Relaxed point defects in N3Nb4In2 (P-6m2)

Each is one defect in a periodic cell, named by the atoms that it adds and removes. Nearby atoms may have rearranged, and its site needn't be the most stable one. Unless it was free, the lattice is the bulk crystal's, which may come from another functional.

One In vacancy (In23N36Nb48), relaxed in r2SCAN:
107
Lattice="-9.003 -5.1979 0 9.003 -5.1979 0 0 0 16.3559" pbc="T T T"
Nb 0 -8.663 1.429
Nb -4.499 -6.065 1.433
Nb -1.501 -6.064 1.437
Nb 1.5 -6.062 1.433
Nb 4.502 -6.064 1.437
Nb -6.002 -3.465 1.429
Nb -3.001 -3.465 1.437
Nb 0 -3.466 1.437
Nb 3.001 -3.466 1.437
Nb 6.002 -3.465 1.437
Nb -1.503 -0.868 1.433
Nb 1.5 -0.866 1.429
N -4.501 -7.795 2.847
N 1.5 -7.791 2.83
N -5.997 -5.201 2.83
N -3.002 -5.199 2.847
N 0.001 -5.198 2.847
N 3 -5.198 2.847
N 6.003 -5.199 2.847
N -1.501 -2.598 2.847
N -0.005 -0.003 2.83
N -1.496 -7.8 2.851
N -4.506 -2.602 2.851
N 1.5 -2.594 2.851
Nb 0.009 -8.668 4.256
Nb -7.502 -6.054 4.256
Nb -4.518 -6.054 4.281
Nb -1.503 -6.058 4.285
Nb 1.5 -6.084 4.281
Nb 4.504 -6.058 4.285
Nb -6.011 -3.47 4.256
Nb -2.994 -3.466 4.285
Nb -0.004 -3.471 4.285
Nb 3.005 -3.471 4.285
Nb 5.995 -3.466 4.285
Nb -1.484 -0.857 4.281
In -1.377 -9.524 6.721
In 0.057 -7.04 6.721
In 2.944 -7.04 6.721
In -3.012 -6.924 6.73
In -6.068 -6.826 6.721
In -4.625 -4.327 6.721
In -1.5 -4.332 6.74
In 1.5 -4.344 6.73
In 4.501 -4.332 6.74
In -2.99 -1.727 6.73
In 0.066 -1.628 6.721
In -5.999 -6.913 9.603
In -2.994 -6.934 9.598
In 0.016 -6.937 9.603
In 2.985 -6.937 9.603
In -4.515 -4.342 9.603
In -1.5 -4.332 9.599
In 1.5 -4.324 9.598
In 4.501 -4.332 9.599
In 7.516 -4.342 9.603
In -3.008 -1.736 9.598
In -0.003 -1.715 9.603
In -7.502 -4.332 9.723
Nb -3.002 -8.662 12.067
Nb -0.012 -8.656 12.094
Nb -4.5 -6.065 12.07
Nb -1.502 -6.064 12.067
Nb 1.5 -6.062 12.07
Nb 4.503 -6.064 12.067
Nb -5.99 -3.458 12.094
Nb -3 -3.464 12.067
Nb 0.001 -3.467 12.067
Nb 3 -3.467 12.067
Nb -1.502 -0.867 12.07
Nb 1.5 -0.88 12.094
N -1.505 -7.794 13.512
N 1.5 -7.797 13.511
N -6.003 -5.198 13.511
N -3 -5.196 13.505
N -0.002 -5.197 13.505
N 3.003 -5.197 13.505
N 6.001 -5.196 13.505
N -4.497 -2.597 13.512
N -1.5 -2.601 13.505
N 1.5 -2.604 13.512
N 4.501 -2.601 13.505
N 0.001 0 13.511
Nb -0.002 -8.662 14.921
Nb -4.501 -6.065 14.917
Nb -1.501 -6.063 14.918
Nb 1.5 -6.063 14.917
Nb 4.502 -6.063 14.918
Nb -6 -3.464 14.921
Nb -3 -3.466 14.918
Nb -0.001 -3.466 14.918
Nb 3.002 -3.466 14.918
Nb 6.001 -3.466 14.918
Nb -1.501 -0.867 14.917
Nb 1.5 -0.868 14.921
N -1.503 -7.795 16.354
N 1.5 -7.795 16.351
N -6 -5.199 16.351
N -3.001 -5.198 16.354
N 0 -5.198 16.354
N 3.001 -5.198 16.354
N 6.002 -5.198 16.354
N -4.499 -2.597 16.354
N -1.5 -2.599 16.354
N 1.5 -2.602 16.354
N 4.501 -2.599 16.354
N -0.002 -0.001 16.351
